Relaxed structures: Fm-3m Pt(110) on R-3c AlF3(10-14)

3 cells of Pt(110) on 1 of AlF3(10-14), with [1-1-2] along [1-210]; the film is strained by +1.6% and −0.5% in the plane and −0.4% along its normal. The learned potential PET-MAD placed the film on the substrate, for up to three pairs of terminations. DFT then relaxed up to 6 Å on each side of the interface, with the rest of the substrate held and the rest of the film rigid, and the same atoms of each slab alone.

The interface (16 Al, 48 F and 27 Pt atoms), relaxed in r2SCAN+rVV10:
91
Lattice="4.7951 0 0 0 6.9255 0 0 0 46.08" pbc="T T F"
F 1.64 1.26 6.873
F 3.118 4.708 6.852
Al 2.352 1.037 8.342
Al 2.439 4.495 8.337
F 2.897 2.757 8.441
F 1.907 6.22 8.44
F 3.873 0.62 9.2
F 0.923 4.078 9.2
F 1.403 1.332 9.81
F 3.395 4.795 9.8
Al 4.773 0.869 10.768
F 4.292 2.608 10.788
Al 0.021 4.331 10.766
F 0.5 6.071 10.788
F 3.322 0.449 11.733
F 1.47 3.911 11.734
F 0.932 1.129 12.284
F 3.861 4.591 12.282
Al 2.398 0.713 13.261
F 2.882 2.445 13.261
Al 2.398 4.176 13.261
F 1.913 5.907 13.261
F 3.839 0.306 14.257
F 0.957 3.769 14.257
F 1.441 0.977 14.761
F 3.354 4.44 14.761
Al 0 0.571 15.756
F 4.311 2.302 15.756
Al 0 4.033 15.756
F 0.484 5.765 15.756
F 3.354 0.164 16.751
F 1.441 3.627 16.751
F 0.957 0.835 17.255
F 3.839 4.298 17.255
Al 2.398 0.428 18.25
F 2.882 2.159 18.25
Al 2.398 3.891 18.25
F 1.913 5.622 18.25
F 3.839 0.021 19.245
F 0.957 3.484 19.245
F 1.441 0.692 19.75
F 3.354 4.155 19.75
Al 0 0.285 20.745
F 4.311 2.017 20.745
Al 0 3.748 20.745
F 0.484 5.479 20.745
F 1.49 3.35 21.684
F 3.341 6.803 21.742
F 0.952 0.54 22.261
F 3.872 4.014 22.258
F 2.894 1.86 23.24
Al 2.421 3.587 23.208
Al 2.381 0.131 23.277
F 1.923 5.311 23.265
F 0.91 3.114 24.054
F 3.86 6.68 24.201
F 1.404 0.386 24.809
F 3.36 3.814 24.763
Al 0.096 3.373 25.583
F 0.515 5.105 25.676
F 4.244 1.718 25.834
Al 4.714 6.842 25.795
F 1.527 2.971 26.459
F 3.262 6.219 26.552
Pt 0.779 0.274 28.322
Pt 2.337 2.611 28.436
Pt 3.975 4.923 28.375
Pt 3.208 0.33 29.607
Pt 4.763 2.621 29.561
Pt 1.589 4.979 29.606
Pt 2.427 2.654 31.048
Pt 0.824 0.354 31.077
Pt 4.015 4.953 31.064
Pt 3.224 0.341 32.419
Pt 0.035 2.644 32.408
Pt 1.628 4.952 32.417
Pt 0.829 0.332 33.812
Pt 2.428 2.64 33.812
Pt 4.026 4.949 33.812
Pt 3.228 0.333 35.166
Pt 0.031 2.641 35.166
Pt 1.63 4.95 35.166
Pt 0.832 0.334 36.54
Pt 2.431 2.642 36.54
Pt 4.029 4.95 36.54
Pt 3.234 0.331 38.039
Pt 0.037 2.639 38.039
Pt 1.636 4.948 38.039
Pt 0.839 0.332 39.201
Pt 2.437 2.641 39.201
Pt 4.035 4.949 39.201

The strained slab of Fm-3m Pt(110) alone (27 Pt atoms), relaxed in r2SCAN+rVV10:
27
Lattice="4.7951 0 0 0 6.9255 0 0 0 24" pbc="T T F"
Pt 0.937 0.347 6.64
Pt 2.535 2.655 6.64
Pt 4.134 4.964 6.64
Pt 3.334 0.347 7.762
Pt 0.137 2.655 7.762
Pt 1.736 4.964 7.762
Pt 0.935 0.345 9.298
Pt 2.533 2.654 9.298
Pt 4.132 4.962 9.298
Pt 3.332 0.345 10.611
Pt 0.135 2.653 10.611
Pt 1.733 4.962 10.611
Pt 0.934 0.345 12.01
Pt 2.532 2.654 12.01
Pt 4.131 4.963 12.01
Pt 3.333 0.347 13.363
Pt 0.136 2.655 13.363
Pt 1.734 4.964 13.363
Pt 0.937 0.347 14.737
Pt 2.535 2.656 14.737
Pt 4.133 4.965 14.737
Pt 3.339 0.345 16.236
Pt 0.142 2.653 16.236
Pt 1.74 4.962 16.236
Pt 0.943 0.346 17.398
Pt 2.542 2.655 17.398
Pt 4.14 4.963 17.398

The interface (16 Al, 48 F and 27 Pt atoms), relaxed in r2SCAN+rVV10:
91
Lattice="4.7951 0 0 0 6.9255 0 0 0 46.08" pbc="T T F"
F 2.829 4.644 6.719
F 1.798 1.222 6.782
Al 2.382 1.036 8.305
Al 2.395 4.487 8.29
F 2.905 2.762 8.423
F 1.914 6.228 8.426
F 3.902 0.614 9.155
F 0.896 4.067 9.157
F 3.389 4.794 9.737
F 1.41 1.339 9.763
Al 4.785 0.865 10.724
Al 0.007 4.33 10.719
F 0.505 6.067 10.742
F 4.296 2.599 10.754
F 3.327 0.437 11.687
F 1.463 3.915 11.694
F 0.936 1.125 12.238
F 3.845 4.593 12.229
Al 2.398 0.713 13.216
F 2.882 2.445 13.216
Al 2.398 4.176 13.216
F 1.913 5.907 13.216
F 3.839 0.306 14.211
F 0.957 3.769 14.211
F 1.441 0.977 14.715
F 3.354 4.44 14.715
Al 0 0.571 15.71
F 4.311 2.302 15.71
Al 0 4.033 15.71
F 0.484 5.765 15.71
F 3.354 0.164 16.705
F 1.441 3.627 16.705
F 0.957 0.835 17.209
F 3.839 4.298 17.209
Al 2.398 0.428 18.205
F 2.882 2.159 18.205
Al 2.398 3.891 18.205
F 1.913 5.622 18.205
F 3.839 0.021 19.2
F 0.957 3.484 19.2
F 1.441 0.692 19.704
F 3.354 4.155 19.704
Al 0 0.285 20.699
F 4.311 2.017 20.699
Al 0 3.748 20.699
F 0.484 5.479 20.699
F 1.465 3.338 21.683
F 3.311 6.806 21.652
F 0.916 0.549 22.221
F 3.857 4.003 22.218
Al 2.362 0.121 23.171
F 2.878 1.841 23.218
Al 2.427 3.587 23.22
F 1.903 5.315 23.198
F 0.946 3.191 24.117
F 3.847 6.585 24.054
F 1.435 0.337 24.738
F 3.406 3.828 24.753
Al 4.68 6.854 25.561
F 4.351 1.668 25.668
Al 0.121 3.384 25.706
F 0.493 5.183 25.747
F 1.533 2.98 26.557
F 3.388 6.547 26.623
Pt 3.916 3.12 28.407
Pt 2.318 0.714 28.505
Pt 0.695 5.369 28.567
Pt 4.696 0.801 29.65
Pt 1.505 3.039 29.667
Pt 3.091 5.332 29.719
Pt 2.269 0.752 31.165
Pt 3.889 3.054 31.171
Pt 0.693 5.368 31.21
Pt 4.667 0.761 32.504
Pt 1.489 3.052 32.515
Pt 3.084 5.369 32.524
Pt 2.279 0.75 33.913
Pt 3.877 3.058 33.913
Pt 0.681 5.367 33.913
Pt 4.678 0.751 35.266
Pt 1.481 3.059 35.266
Pt 3.079 5.368 35.266
Pt 2.282 0.752 36.64
Pt 3.88 3.06 36.64
Pt 0.683 5.369 36.64
Pt 4.683 0.749 38.139
Pt 1.487 3.057 38.139
Pt 3.085 5.366 38.139
Pt 2.288 0.75 39.301
Pt 3.886 3.059 39.301
Pt 0.69 5.367 39.301

The slab of R-3c AlF3(10-14) alone (16 Al and 48 F atoms), relaxed in r2SCAN+rVV10:
64
Lattice="4.7951 0 0 0 6.9255 0 0 0 33.6" pbc="T T F"
F 1.798 1.222 6.615
F 2.829 4.644 6.552
Al 2.382 1.036 8.139
Al 2.395 4.487 8.124
F 2.905 2.762 8.256
F 1.914 6.228 8.259
F 3.902 0.614 8.989
F 0.896 4.067 8.99
F 1.41 1.339 9.596
F 3.389 4.794 9.57
Al 4.785 0.865 10.557
F 4.296 2.599 10.587
Al 0.007 4.33 10.553
F 0.505 6.067 10.576
F 3.327 0.437 11.52
F 1.463 3.915 11.528
F 0.936 1.125 12.071
F 3.845 4.593 12.062
Al 2.398 0.713 13.049
F 2.882 2.445 13.049
Al 2.398 4.176 13.049
F 1.913 5.907 13.049
F 3.839 0.306 14.044
F 0.957 3.769 14.044
F 1.441 0.977 14.548
F 3.354 4.44 14.548
Al 0 0.571 15.543
F 4.311 2.302 15.543
Al 0 4.033 15.543
F 0.484 5.765 15.543
F 3.354 0.164 16.539
F 1.441 3.627 16.539
F 0.957 0.835 17.043
F 3.839 4.298 17.043
Al 2.398 0.428 18.038
F 2.882 2.159 18.038
Al 2.398 3.891 18.038
F 1.913 5.622 18.038
F 3.839 0.021 19.033
F 0.957 3.484 19.033
F 1.441 0.692 19.537
F 3.354 4.155 19.537
Al 0 0.285 20.532
F 4.311 2.017 20.532
Al 0 3.748 20.532
F 0.484 5.479 20.532
F 1.464 3.338 21.509
F 3.326 6.802 21.5
F 0.925 0.55 22.055
F 3.868 4.011 22.056
Al 2.373 0.133 23.02
F 2.894 1.857 23.007
Al 2.421 3.597 23.025
F 1.898 5.319 23.005
F 0.995 3.136 23.982
F 3.811 6.595 23.955
F 1.473 0.383 24.59
F 3.325 3.851 24.595
F 4.307 1.706 25.361
Al 0.052 3.431 25.448
F 0.508 5.173 25.361
Al 4.733 6.884 25.431
F 3.888 6.625 26.817
F 0.794 3.2 26.895

The interface (16 Al, 48 F and 27 Pt atoms), relaxed in r2SCAN+rVV10:
91
Lattice="4.7951 0 0 0 6.9255 0 0 0 48" pbc="T T F"
F 2.07 1.108 7.301
F 3.202 4.782 7.538
Al 2.38 1 8.912
F 2.834 2.754 9.032
Al 2.411 4.502 8.969
F 1.82 6.205 9.052
F 3.875 0.606 9.807
F 0.88 4.073 9.806
F 1.381 1.327 10.359
F 3.361 4.785 10.438
Al 4.777 0.862 11.371
F 4.283 2.594 11.39
Al 0.012 4.321 11.382
F 0.49 6.06 11.404
F 3.314 0.455 12.339
F 1.481 3.909 12.34
F 0.957 1.135 12.869
F 3.853 4.587 12.895
Al 2.398 0.713 13.875
F 2.882 2.445 13.875
Al 2.398 4.176 13.875
F 1.913 5.907 13.875
F 3.839 0.306 14.87
F 0.957 3.769 14.87
F 1.441 0.977 15.374
F 3.354 4.44 15.374
Al 0 0.571 16.369
F 4.311 2.302 16.369
Al 0 4.033 16.369
F 0.484 5.765 16.369
F 3.354 0.164 17.365
F 1.441 3.627 17.365
F 0.957 0.835 17.869
F 3.839 4.298 17.869
Al 2.398 0.428 18.864
F 2.882 2.159 18.864
Al 2.398 3.891 18.864
F 1.913 5.622 18.864
F 3.839 0.021 19.859
F 0.957 3.484 19.859
F 1.441 0.692 20.363
F 3.354 4.155 20.363
Al 0 0.285 21.358
F 4.311 2.017 21.358
Al 0 3.748 21.358
F 0.484 5.479 21.358
F 1.453 3.347 22.338
F 3.367 6.786 22.372
F 0.957 0.544 22.857
F 3.841 4.013 22.874
F 2.884 1.868 23.831
Al 2.399 0.14 23.855
Al 2.387 3.595 23.859
F 1.907 5.332 23.876
F 0.891 3.182 24.778
F 3.775 6.668 24.944
F 1.425 0.43 25.33
F 3.269 3.806 25.413
Al 4.789 3.402 26.299
Al 0.059 0.051 26.36
F 4.139 1.713 26.362
F 0.19 5.182 26.409
F 1.218 3.083 27.387
F 0.726 0.197 27.863
Pt 3.732 5.229 29.846
Pt 2.158 0.601 29.889
Pt 0.534 2.93 29.881
Pt 4.531 0.605 31.038
Pt 2.935 2.928 31
Pt 1.334 5.232 31.026
Pt 2.134 0.615 32.538
Pt 0.525 2.925 32.52
Pt 3.724 5.229 32.539
Pt 4.529 0.618 33.862
Pt 2.922 2.921 33.853
Pt 1.324 5.228 33.859
Pt 2.126 0.611 35.254
Pt 0.528 2.92 35.254
Pt 3.724 5.228 35.254
Pt 4.525 0.61 36.608
Pt 2.926 2.918 36.608
Pt 1.328 5.227 36.608
Pt 2.129 0.609 37.981
Pt 0.53 2.917 37.981
Pt 3.727 5.226 37.981
Pt 4.531 0.612 39.48
Pt 2.932 2.92 39.48
Pt 1.334 5.229 39.48
Pt 2.135 0.61 40.642
Pt 0.537 2.919 40.642
Pt 3.734 5.227 40.642
